Relaxed structures: In0.5625Al0.125Ga0.3125As/In0.125Al0.875As on InP(001)

Each layer is strained to the substrate's lattice, and an alloy is one quasirandom cell.

A superlattice of the two layers (Al22As48Ga9In17), relaxed in r2SCAN:
96
Lattice="8.3226 0 0 0 8.3226 0 0 0 34.3426" pbc="T T T"
Ga 0.036 4.208 0.71
Ga 4.129 4.2 0.745
Ga 4.123 8.277 0.734
In 0.031 8.281 0.754
As 6.249 4.17 2.032
As 2.077 4.275 2.134
As 6.126 8.317 2.141
As 2.193 8.203 2.244
In 2.115 2.111 3.629
In 6.197 2.119 3.659
Ga 2.121 6.202 3.667
In 6.206 6.206 3.675
As 0.013 2.076 5.149
As 0.113 6.241 5.074
As 4.049 6.126 5.197
As 4.135 2.187 5.271
In 0.068 4.177 6.685
Al 4.107 4.171 6.692
In 0.073 8.302 6.687
In 4.102 8.303 6.69
As 6.142 4.177 8.041
As 6.251 8.316 8.157
As 2.197 4.167 8.256
As 2.086 0.002 8.371
Ga 2.115 2.119 9.681
In 6.209 2.122 9.661
Al 2.112 6.212 9.673
In 6.208 6.208 9.665
As 0.103 2.188 11.089
As 0.097 6.131 11.065
As 4.057 2.076 11.193
As 4.061 6.247 11.17
Ga 0.057 4.174 12.536
Ga 4.114 4.175 12.526
In 0.047 8.308 12.531
Ga 4.102 8.307 12.561
As 6.233 4.159 13.809
As 6.144 0.005 13.922
As 2.102 4.237 13.962
As 2.168 8.234 14.075
In 6.203 6.204 15.444
In 2.119 2.111 15.502
In 6.195 2.121 15.455
Ga 2.122 6.198 15.457
As 0.104 6.134 16.856
As 8.307 2.186 16.992
As 4.056 6.222 16.988
As 4.17 2.09 17.125
Al 0.033 4.2 18.374
Al 4.13 4.195 18.408
In 0.033 8.281 18.363
Al 4.124 8.284 18.39
As 6.251 4.292 19.693
As 2.073 4.168 19.816
As 6.147 8.2 19.768
As 2.172 8.318 19.89
Al 2.091 2.096 21.208
In 6.23 2.101 21.162
Al 2.091 6.229 21.218
Al 6.229 6.228 21.21
As 0.086 2.08 22.637
As 4.162 6.231 22.593
As 8.32 6.244 22.573
As 4.073 2.089 22.657
Al 0.011 4.174 23.963
Al 4.149 4.172 23.966
Al 0.011 8.311 23.966
Al 4.149 8.31 23.97
As 6.243 0.002 25.323
As 2.09 4.171 25.325
As 6.231 4.16 25.304
As 2.077 8.315 25.344
Al 2.093 2.094 26.686
Al 6.228 2.092 26.682
Al 2.092 6.232 26.682
Al 6.227 6.232 26.677
As 8.321 2.174 28.007
As 0.006 6.15 27.987
As 4.161 2.073 28.078
As 4.15 6.252 28.058
Al 0.014 4.173 29.445
Al 4.149 4.173 29.418
In 0.016 8.313 29.467
Al 4.147 8.312 29.458
As 2.101 4.159 30.825
As 6.226 4.247 30.755
As 6.139 8.237 30.883
As 2.184 0.007 30.955
Al 2.111 6.208 32.242
Al 6.207 6.204 32.246
Al 2.114 2.119 32.263
In 6.206 2.119 32.3
As 0 6.155 33.539
As 4.156 6.22 33.648
As 0.116 2.173 33.677
As 4.04 2.093 33.786
